Relaxed surfaces of SnSb2 (P-3m1)

Miller indices refer to the conventional cell with roughly a = 4.3 Å, c = 5.3 Å. A slab's termination, or an adsorbate's site, needn't be the most stable one. Unless it was free, the lattice is the bulk crystal's, which may come from another functional.

A (01-11) slab (10 Sb and 5 Sn atoms), relaxed in r2SCAN+rVV10:
15
Lattice="4.3147 0 0 -2.1574 6.4991 0 0 0 26.5404" pbc="T T F"
Sb 2.157 2.165 7.148
Sn 0 0.027 7.306
Sb 0 4.399 7.263
Sn 2.157 2.15 10.085
Sb 0 0.014 10.245
Sb 0 4.304 10.196
Sb 2.157 2.163 13.259
Sn 0 4.297 13.27
Sb 2.157 6.431 13.282
Sb 2.157 2.081 16.295
Sb 0 4.289 16.344
Sn 2.157 6.444 16.455
Sn 2.157 2.067 19.235
Sb 0 4.195 19.277
Sb 2.157 6.428 19.393

A (01-12) slab (14 Sb and 7 Sn atoms), relaxed in r2SCAN+rVV10:
21
Lattice="4.3147 0 0 0 9.172 0 0 0 28.6778" pbc="T T F"
Sb 2.157 1.908 6.966
Sn 0 0.23 7.923
Sb 2.157 7.148 8.61
Sb 0 5.164 9.315
Sn 2.157 2.973 9.627
Sb 0 1.06 10.773
Sb 2.157 8.145 11.393
Sn 0 5.99 12.095
Sb 2.157 4.095 12.978
Sb 0 1.931 13.642
Sn 2.157 9.134 14.339
Sb 0 7.165 15.036
Sb 2.157 5 15.699
Sn 0 3.105 16.583
Sb 2.157 0.95 17.284
Sb 0 8.035 17.904
Sn 2.157 6.123 19.051
Sb 0 3.932 19.363
Sb 2.157 1.947 20.068
Sn 0 8.866 20.755
Sb 2.157 7.187 21.711

A (10-10) slab (16 Sb and 8 Sn atoms), relaxed in r2SCAN+rVV10 with the first 10 atoms held:
24
Lattice="4.3147 0 0 0 10.6349 0 0 0 29.2266" pbc="T T F"
Sb 2.157 3.572 12.122
Sb 2.157 8.89 12.122
Sn 0 0 13.368
Sn 0 5.317 13.368
Sb 2.157 1.745 14.613
Sb 2.157 7.063 14.613
Sb 0 3.572 15.859
Sb 0 8.89 15.859
Sn 2.157 0 17.104
Sn 2.157 5.317 17.104
Sb 2.157 1.768 7.154
Sb 0 8.869 8.307
Sb 0 3.246 8.404
Sn 2.157 10.493 9.364
Sn 2.157 5.341 9.724
Sb 0 7.181 10.597
Sb 0 1.763 10.939
Sb 0 7.022 18.192
Sb 0 1.598 18.703
Sb 2.157 3.532 19.527
Sb 2.157 8.925 19.961
Sn 0 5.558 20.734
Sn 0 10.55 21.109
Sb 2.157 6.979 22.051

A (0001) slab (6 Sb and 3 Sn atoms), relaxed in r2SCAN+rVV10 with the first 3 atoms held:
9
Lattice="4.3147 0 0 -2.1574 3.7367 0 0 0 28.4055" pbc="T T F"
Sb 2.157 1.246 12.457
Sn 0 0 14.203
Sb 0 2.491 15.948
Sb 2.157 1.246 7.291
Sn 0 0 8.753
Sb 0 2.491 10.777
Sb 2.157 1.246 17.628
Sn 0 0 19.652
Sb 0 2.491 21.115
